Relaxed structures from a DFT study of cyclo[CH(SiH3)CHCHCHCH] adsorbed on Si-terminated TaSi2(10-12)

They can include metastable forms and reference structures, such as a clean host or a free molecule. Learned potentials proposed many of the starting structures, and made any amorphous part.

A slab (C5H8Si61Ta27), relaxed in rev-vdW-DF2 with the first 45 atoms held:
101
Lattice="14.3049 0 0 -4.6427 10.6756 0 0 0 25" pbc="T T F"
Si 10.787 1.638 6
Si 6.519 2.264 6.038
Si -0.298 5.197 6
Si 9.74 5.822 6.038
Si 2.923 8.755 6
Si -1.344 9.381 6.038
Si 13.721 0.529 6.488
Si 2.636 4.087 6.488
Si 5.857 7.646 6.488
Ta 8.317 0.564 6.88
Si 4.068 1.101 6.86
Ta 11.538 4.123 6.88
Si 7.289 4.66 6.86
Ta 0.454 7.681 6.88
Si 10.509 8.218 6.86
Ta 0.257 3.004 7.31
Ta 3.478 6.563 7.31
Ta 6.698 10.121 7.31
Ta 1.67 0.107 7.74
Ta 4.891 3.665 7.74
Ta 8.112 7.224 7.74
Si 9.069 3.049 7.759
Si -2.015 6.607 7.759
Si 1.205 10.166 7.759
Si 12.182 1.921 8.132
Si 1.098 5.48 8.132
Si 4.319 9.038 8.132
Si 6.761 2.045 8.581
Si 2.493 2.671 8.62
Si 9.981 5.604 8.581
Si 5.714 6.229 8.62
Si -1.103 9.162 8.581
Si 8.935 9.788 8.62
Si 9.695 0.936 9.069
Si -1.389 4.494 9.069
Si 1.831 8.053 9.069
Si 0.042 1.508 9.442
Si 3.263 5.067 9.442
Si 6.483 8.625 9.442
Ta 4.291 0.971 9.461
Ta 7.512 4.53 9.461
Ta 10.733 8.088 9.461
Ta 10.536 3.411 9.891
Ta -0.548 6.97 9.891
Ta 2.672 10.528 9.891
Ta 11.945 0.516 10.303
Si 5.059 3.445 10.343
Ta 0.865 4.081 10.3
Si 8.277 7.013 10.312
Ta 4.085 7.635 10.296
Si -2.827 10.555 10.303
Si 8.178 2.319 10.742
Si 11.395 5.888 10.687
Si 0.31 9.439 10.686
Si 2.675 2.46 11.225
Si 12.788 3.083 11.161
Si 5.915 6.002 11.224
Si 1.688 6.646 11.168
Si 4.903 10.209 11.177
Si 9.142 9.574 11.266
Si 5.677 1.344 11.672
Si 8.863 4.91 11.714
Si -2.223 8.475 11.713
Ta 0.291 1.404 12.03
Ta 3.492 4.981 12.011
Ta 6.699 8.539 12.03
Si 10.442 1.896 12.177
Si -0.678 5.478 12.197
Si 2.553 9.018 12.202
Ta 3.319 0.234 12.352
Ta 9.775 7.345 12.403
Ta 6.526 3.805 12.539
Ta 11.152 4.481 12.825
Ta 0.036 8.015 12.827
Si 1.128 3.826 12.936
Si 4.337 7.364 12.936
Si 12.233 0.262 12.951
Ta 7.892 0.923 12.953
Si 4.131 2.702 13.207
Si 7.408 6.332 13.152
Si -3.706 9.785 13.249
Si 0.945 10.345 13.532
Si 12.773 2.65 13.566
Si 9.011 3.305 13.574
Si 1.652 6.186 13.574
Si -2.212 6.868 13.61
Si 4.907 9.764 13.58
H 6.652 5.154 14.032
H 7.563 1.257 14.87
Si 6.794 2.687 14.911
H 3.709 1.058 15.604
H 2.127 3.197 15.617
C 4.021 2.08 15.8
C 3.185 3.185 15.882
H 7.808 3.293 15.851
C 5.362 2.466 16.278
C 3.929 4.299 16.398
H 3.537 5.306 16.53
C 5.201 3.883 16.689
H 5.832 1.776 16.996
H 6.005 4.498 17.09

A slab (C5H8Si61Ta27), relaxed in rev-vdW-DF2 with the first 45 atoms held:
101
Lattice="14.3049 0 0 -4.6427 10.6756 0 0 0 25" pbc="T T F"
Si 10.787 1.638 6
Si 6.519 2.264 6.038
Si -0.298 5.197 6
Si 9.74 5.822 6.038
Si 2.923 8.755 6
Si -1.344 9.381 6.038
Si 13.721 0.529 6.488
Si 2.636 4.087 6.488
Si 5.857 7.646 6.488
Ta 8.317 0.564 6.88
Si 4.068 1.101 6.86
Ta 11.538 4.123 6.88
Si 7.289 4.66 6.86
Ta 0.454 7.681 6.88
Si 10.509 8.218 6.86
Ta 0.257 3.004 7.31
Ta 3.478 6.563 7.31
Ta 6.698 10.121 7.31
Ta 1.67 0.107 7.74
Ta 4.891 3.665 7.74
Ta 8.112 7.224 7.74
Si 9.069 3.049 7.759
Si -2.015 6.607 7.759
Si 1.205 10.166 7.759
Si 12.182 1.921 8.132
Si 1.098 5.48 8.132
Si 4.319 9.038 8.132
Si 6.761 2.045 8.581
Si 2.493 2.671 8.62
Si 9.981 5.604 8.581
Si 5.714 6.229 8.62
Si -1.103 9.162 8.581
Si 8.935 9.788 8.62
Si 9.695 0.936 9.069
Si -1.389 4.494 9.069
Si 1.831 8.053 9.069
Si 0.042 1.508 9.442
Si 3.263 5.067 9.442
Si 6.483 8.625 9.442
Ta 4.291 0.971 9.461
Ta 7.512 4.53 9.461
Ta 10.733 8.088 9.461
Ta 10.536 3.411 9.891
Ta -0.548 6.97 9.891
Ta 2.672 10.528 9.891
Ta 11.952 0.505 10.285
Si 5.056 3.446 10.321
Ta 0.862 4.073 10.295
Si 8.276 7.013 10.309
Ta 4.095 7.628 10.3
Si -2.815 10.559 10.305
Si 8.168 2.329 10.689
Si 11.407 5.881 10.681
Si 0.315 9.442 10.69
Si 2.688 2.444 11.217
Si 12.785 3.072 11.165
Si 1.691 6.647 11.172
Si 9.154 9.585 11.246
Si 4.907 10.199 11.161
Si 5.905 6.002 11.335
Si 5.633 1.36 11.725
Si -2.201 8.484 11.712
Si 8.831 4.92 11.831
Ta 0.29 1.404 12.024
Ta 3.482 4.964 12.019
Ta 6.732 8.569 11.989
Si 10.431 1.909 12.205
Si -0.671 5.48 12.198
Si 2.525 9.031 12.2
Ta 3.323 0.222 12.373
Ta 6.51 3.746 12.443
Ta 9.801 7.355 12.357
Ta 7.912 0.895 12.792
Ta 11.17 4.487 12.798
Ta 0.054 8.036 12.839
Si 12.212 0.277 12.93
Si 1.123 3.823 12.937
Si 4.322 7.4 12.938
Si 4.037 2.653 13.221
Si 7.445 6.421 13.246
Si -3.715 9.781 13.24
Si 12.784 2.655 13.571
Si 8.897 3.24 13.645
Si 1.648 6.181 13.576
Si -2.2 6.86 13.606
Si 4.921 9.777 13.57
Si 1.019 10.419 13.618
H 5.062 4.844 14.912
C 6.141 4.722 14.982
C 7.091 5.885 15.063
C 6.792 3.537 15.201
H 6.314 2.565 15.314
C 8.268 3.77 15.416
H 9.284 5.741 15.38
H 6.665 6.759 15.584
C 8.348 5.281 15.749
H 8.724 3.101 16.164
Si 8.272 5.565 17.624
H 8.303 7.03 17.914
H 7.003 4.984 18.157
H 9.434 4.894 18.28

A slab (C5H8Si61Ta27), relaxed in rev-vdW-DF2 with the first 45 atoms held:
101
Lattice="14.3049 0 0 -4.6427 10.6756 0 0 0 25" pbc="T T F"
Si 10.787 1.638 6
Si 6.519 2.264 6.038
Si -0.298 5.197 6
Si 9.74 5.822 6.038
Si 2.923 8.755 6
Si -1.344 9.381 6.038
Si 13.721 0.529 6.488
Si 2.636 4.087 6.488
Si 5.857 7.646 6.488
Ta 8.317 0.564 6.88
Si 4.068 1.101 6.86
Ta 11.538 4.123 6.88
Si 7.289 4.66 6.86
Ta 0.454 7.681 6.88
Si 10.509 8.218 6.86
Ta 0.257 3.004 7.31
Ta 3.478 6.563 7.31
Ta 6.698 10.121 7.31
Ta 1.67 0.107 7.74
Ta 4.891 3.665 7.74
Ta 8.112 7.224 7.74
Si 9.069 3.049 7.759
Si -2.015 6.607 7.759
Si 1.205 10.166 7.759
Si 12.182 1.921 8.132
Si 1.098 5.48 8.132
Si 4.319 9.038 8.132
Si 6.761 2.045 8.581
Si 2.493 2.671 8.62
Si 9.981 5.604 8.581
Si 5.714 6.229 8.62
Si -1.103 9.162 8.581
Si 8.935 9.788 8.62
Si 9.695 0.936 9.069
Si -1.389 4.494 9.069
Si 1.831 8.053 9.069
Si 0.042 1.508 9.442
Si 3.263 5.067 9.442
Si 6.483 8.625 9.442
Ta 4.291 0.971 9.461
Ta 7.512 4.53 9.461
Ta 10.733 8.088 9.461
Ta 10.536 3.411 9.891
Ta -0.548 6.97 9.891
Ta 2.672 10.528 9.891
Ta 11.945 0.522 10.299
Si 5.053 3.452 10.308
Ta 0.864 4.073 10.294
Si 8.261 7.01 10.303
Ta 4.086 7.632 10.306
Si -2.808 10.556 10.338
Si 8.18 2.336 10.694
Si 11.396 5.89 10.689
Si 0.317 9.415 10.718
Si 2.682 2.424 11.2
Si 12.775 3.078 11.161
Si 1.684 6.64 11.182
Si 9.138 9.581 11.221
Si 4.923 10.194 11.164
Si 5.923 6.022 11.254
Si 5.674 1.372 11.714
Si 8.873 4.946 11.69
Si -2.228 8.473 11.69
Ta 0.269 1.412 12.019
Ta 3.482 4.968 12.028
Ta 6.732 8.524 12.017
Si 10.411 1.932 12.199
Si -0.681 5.453 12.195
Si 2.61 9.015 12.174
Ta 6.563 3.803 12.378
Ta 9.745 7.369 12.387
Ta 3.319 0.221 12.516
Ta 11.128 4.465 12.82
Si 12.21 0.269 12.937
Ta 7.936 0.977 12.873
Si 1.113 3.798 12.93
Ta -0.004 7.973 12.9
Si 4.392 7.374 12.965
Si 4.132 2.748 13.132
Si 7.365 6.225 13.247
Si -3.761 9.81 13.233
Si 1.114 10.288 13.48
Si 12.751 2.646 13.569
Si 8.889 3.395 13.597
Si 1.654 6.154 13.582
Si -2.28 6.807 13.556
Si 4.979 9.807 13.568
H 3.331 1.558 13.977
H -0.22 8.401 14.825
Si -1.166 9.716 14.907
C 6.821 0.993 15.065
H 7.896 1.093 15.334
C 1.48 10.357 15.351
C 5.905 2.006 15.59
H 6.115 3.077 15.565
H 2.089 9.501 15.668
H -2.259 9.159 15.784
C 0.168 10.633 16.076
C 4.798 1.444 16.157
H 3.995 2.011 16.632
H 0.045 10.147 17.062

A slab (C5H8Si61Ta27), relaxed in rev-vdW-DF2 with the first 45 atoms held:
101
Lattice="14.3049 0 0 -4.6427 10.6756 0 0 0 25" pbc="T T F"
Si 10.787 1.638 6
Si 6.519 2.264 6.038
Si -0.298 5.197 6
Si 9.74 5.822 6.038
Si 2.923 8.755 6
Si -1.344 9.381 6.038
Si 13.721 0.529 6.488
Si 2.636 4.087 6.488
Si 5.857 7.646 6.488
Ta 8.317 0.564 6.88
Si 4.068 1.101 6.86
Ta 11.538 4.123 6.88
Si 7.289 4.66 6.86
Ta 0.454 7.681 6.88
Si 10.509 8.218 6.86
Ta 0.257 3.004 7.31
Ta 3.478 6.563 7.31
Ta 6.698 10.121 7.31
Ta 1.67 0.107 7.74
Ta 4.891 3.665 7.74
Ta 8.112 7.224 7.74
Si 9.069 3.049 7.759
Si -2.015 6.607 7.759
Si 1.205 10.166 7.759
Si 12.182 1.921 8.132
Si 1.098 5.48 8.132
Si 4.319 9.038 8.132
Si 6.761 2.045 8.581
Si 2.493 2.671 8.62
Si 9.981 5.604 8.581
Si 5.714 6.229 8.62
Si -1.103 9.162 8.581
Si 8.935 9.788 8.62
Si 9.695 0.936 9.069
Si -1.389 4.494 9.069
Si 1.831 8.053 9.069
Si 0.042 1.508 9.442
Si 3.263 5.067 9.442
Si 6.483 8.625 9.442
Ta 4.291 0.971 9.461
Ta 7.512 4.53 9.461
Ta 10.733 8.088 9.461
Ta 10.536 3.411 9.891
Ta -0.548 6.97 9.891
Ta 2.672 10.528 9.891
Ta 11.949 0.522 10.307
Si 5.045 3.439 10.318
Ta 0.859 4.072 10.307
Si 8.263 6.983 10.31
Ta 4.084 7.624 10.3
Si -2.824 10.573 10.31
Si 8.178 2.321 10.697
Si 11.399 5.902 10.682
Si 0.314 9.444 10.692
Si 12.788 3.137 11.199
Si 5.923 6.003 11.246
Si 1.691 6.632 11.168
Si 9.157 9.57 11.219
Si 4.923 10.198 11.186
Si 2.695 2.463 11.266
Si 5.641 1.358 11.706
Si -2.198 8.504 11.671
Si 8.879 4.91 11.776
Ta 0.275 1.408 12.026
Ta 3.505 4.962 12.024
Ta 6.725 8.505 12.018
Si 10.387 1.951 12.22
Si -0.7 5.483 12.221
Si 2.537 9.02 12.195
Ta 3.316 0.236 12.381
Ta 6.541 3.782 12.403
Ta 9.766 7.365 12.365
Ta 7.894 0.872 12.804
Ta 11.156 4.541 12.845
Ta 0.054 8.035 12.838
Si 12.273 0.12 12.924
Si 4.363 7.331 12.945
Si 1.109 3.823 12.954
Si 4.165 2.669 13.239
Si 7.338 6.229 13.248
Si -3.721 9.78 13.227
Si 12.581 2.372 13.585
Si 1.684 6.206 13.569
Si -2.219 6.986 13.565
Si 4.805 9.662 13.573
Si 0.987 10.418 13.602
Si 8.801 3.155 13.695
H 10.443 1.266 15.241
C 11.883 4.239 15.296
C 10.535 4.556 15.313
C 12.101 2.745 15.414
C 9.667 3.338 15.446
H -1.609 4.955 15.426
H 10.14 5.564 15.429
C 10.682 2.2 15.781
H 12.894 2.473 16.131
H 8.873 3.464 16.204
Si 10.601 1.799 17.63
H 11.606 0.745 17.961
H 9.23 1.326 17.985
H 10.912 3.038 18.405

A slab (C5H8Si61Ta27), relaxed in rev-vdW-DF2 with the first 45 atoms held:
101
Lattice="14.3049 0 0 -4.6427 10.6756 0 0 0 25" pbc="T T F"
Si 10.787 1.638 6
Si 6.519 2.264 6.038
Si -0.298 5.197 6
Si 9.74 5.822 6.038
Si 2.923 8.755 6
Si -1.344 9.381 6.038
Si 13.721 0.529 6.488
Si 2.636 4.087 6.488
Si 5.857 7.646 6.488
Ta 8.317 0.564 6.88
Si 4.068 1.101 6.86
Ta 11.538 4.123 6.88
Si 7.289 4.66 6.86
Ta 0.454 7.681 6.88
Si 10.509 8.218 6.86
Ta 0.257 3.004 7.31
Ta 3.478 6.563 7.31
Ta 6.698 10.121 7.31
Ta 1.67 0.107 7.74
Ta 4.891 3.665 7.74
Ta 8.112 7.224 7.74
Si 9.069 3.049 7.759
Si -2.015 6.607 7.759
Si 1.205 10.166 7.759
Si 12.182 1.921 8.132
Si 1.098 5.48 8.132
Si 4.319 9.038 8.132
Si 6.761 2.045 8.581
Si 2.493 2.671 8.62
Si 9.981 5.604 8.581
Si 5.714 6.229 8.62
Si -1.103 9.162 8.581
Si 8.935 9.788 8.62
Si 9.695 0.936 9.069
Si -1.389 4.494 9.069
Si 1.831 8.053 9.069
Si 0.042 1.508 9.442
Si 3.263 5.067 9.442
Si 6.483 8.625 9.442
Ta 4.291 0.971 9.461
Ta 7.512 4.53 9.461
Ta 10.733 8.088 9.461
Ta 10.536 3.411 9.891
Ta -0.548 6.97 9.891
Ta 2.672 10.528 9.891
Ta 11.955 0.517 10.311
Si 5.036 3.435 10.308
Ta 0.863 4.069 10.302
Si 8.294 7.013 10.344
Ta 4.084 7.638 10.296
Si -2.822 10.56 10.317
Si 8.179 2.329 10.698
Si 11.398 5.885 10.741
Si 0.316 9.445 10.676
Si 12.774 3.09 11.184
Si 5.909 6.002 11.185
Si 1.703 6.638 11.157
Si 4.913 10.203 11.175
Si 2.701 2.455 11.263
Si 9.137 9.54 11.253
Si 5.642 1.359 11.721
Si 8.86 4.919 11.698
Si -2.216 8.481 11.703
Ta 0.275 1.408 12.026
Ta 3.505 4.963 12.024
Ta 6.706 8.527 12.026
Si 10.42 1.901 12.199
Si -0.649 5.464 12.206
Si 2.552 9.04 12.204
Ta 3.326 0.227 12.396
Ta 6.53 3.795 12.379
Ta 9.778 7.323 12.553
Ta 7.909 0.9 12.838
Ta 0.081 8.054 12.798
Si 1.14 3.837 12.949
Si 4.348 7.372 12.935
Si 12.21 0.224 12.972
Ta 11.116 4.503 12.952
Si 7.208 6.241 13.207
Si -3.708 9.842 13.211
Si 4.146 2.665 13.251
Si 8.82 3.237 13.535
Si 12.712 2.558 13.58
Si 1.726 6.248 13.564
Si -2.069 6.893 13.623
Si 4.853 9.727 13.581
Si 1.01 10.42 13.614
H 9.427 7.524 14.408
H 11.124 4.714 14.828
Si 9.916 5.941 14.846
H 8.675 5.404 15.5
H -2.041 8.267 15.804
C -2.187 7.22 16.064
H -0.125 6.454 16.286
C -1.19 6.338 16.489
C 10.815 6.656 16.473
H 10.056 7.344 16.871
C -1.789 5.249 17.184
C 11.154 5.446 17.233
H -1.253 4.388 17.579
H 10.419 4.761 17.655

A slab (C5H8Si61Ta27), relaxed in rev-vdW-DF2 with the first 45 atoms held:
101
Lattice="14.3049 0 0 -4.6427 10.6756 0 0 0 25" pbc="T T F"
Si 10.787 1.638 6
Si 6.519 2.264 6.038
Si -0.298 5.197 6
Si 9.74 5.822 6.038
Si 2.923 8.755 6
Si -1.344 9.381 6.038
Si 13.721 0.529 6.488
Si 2.636 4.087 6.488
Si 5.857 7.646 6.488
Ta 8.317 0.564 6.88
Si 4.068 1.101 6.86
Ta 11.538 4.123 6.88
Si 7.289 4.66 6.86
Ta 0.454 7.681 6.88
Si 10.509 8.218 6.86
Ta 0.257 3.004 7.31
Ta 3.478 6.563 7.31
Ta 6.698 10.121 7.31
Ta 1.67 0.107 7.74
Ta 4.891 3.665 7.74
Ta 8.112 7.224 7.74
Si 9.069 3.049 7.759
Si -2.015 6.607 7.759
Si 1.205 10.166 7.759
Si 12.182 1.921 8.132
Si 1.098 5.48 8.132
Si 4.319 9.038 8.132
Si 6.761 2.045 8.581
Si 2.493 2.671 8.62
Si 9.981 5.604 8.581
Si 5.714 6.229 8.62
Si -1.103 9.162 8.581
Si 8.935 9.788 8.62
Si 9.695 0.936 9.069
Si -1.389 4.494 9.069
Si 1.831 8.053 9.069
Si 0.042 1.508 9.442
Si 3.263 5.067 9.442
Si 6.483 8.625 9.442
Ta 4.291 0.971 9.461
Ta 7.512 4.53 9.461
Ta 10.733 8.088 9.461
Ta 10.536 3.411 9.891
Ta -0.548 6.97 9.891
Ta 2.672 10.528 9.891
Ta 11.954 0.511 10.293
Si 5.049 3.439 10.316
Ta 0.859 4.073 10.297
Si 8.293 7.018 10.336
Ta 4.094 7.633 10.296
Si -2.822 10.554 10.309
Si 8.171 2.328 10.686
Si 11.391 5.883 10.725
Si 0.313 9.446 10.679
Si 2.687 2.441 11.223
Si 12.775 3.077 11.163
Si 1.699 6.642 11.154
Si 9.14 9.557 11.242
Si 4.903 10.205 11.161
Si 5.89 5.986 11.287
Si 5.63 1.351 11.718
Si -2.2 8.467 11.703
Si 8.839 4.891 11.812
Ta 0.276 1.403 12.022
Ta 3.479 4.955 12.021
Ta 6.712 8.567 11.983
Si 10.418 1.908 12.216
Si -0.661 5.46 12.184
Si 2.531 9.027 12.197
Ta 3.326 0.215 12.38
Ta 6.505 3.736 12.423
Ta 9.789 7.344 12.508
Ta 7.901 0.884 12.78
Ta 0.075 8.045 12.817
Si 12.179 0.251 12.945
Si 1.13 3.827 12.935
Ta 11.167 4.497 12.905
Si 4.328 7.387 12.931
Si 4.058 2.651 13.221
Si 7.368 6.402 13.201
Si -3.684 9.835 13.188
Si 12.795 2.615 13.558
Si 8.847 3.194 13.637
Si 1.674 6.205 13.557
Si -2.057 6.897 13.605
Si 4.883 9.748 13.572
Si 1.024 10.433 13.618
H 9.406 7.572 14.347
H 10.928 4.62 14.791
H 5.084 4.874 14.944
Si 10.036 6.042 14.864
C 6.162 4.747 15.02
C 7.126 5.899 15.042
C 6.807 3.562 15.242
H 6.326 2.591 15.359
C 8.292 3.779 15.399
C 8.432 5.298 15.626
H 6.763 6.776 15.601
H 10.835 6.642 15.983
H 8.767 3.161 16.175
H 8.464 5.505 16.712
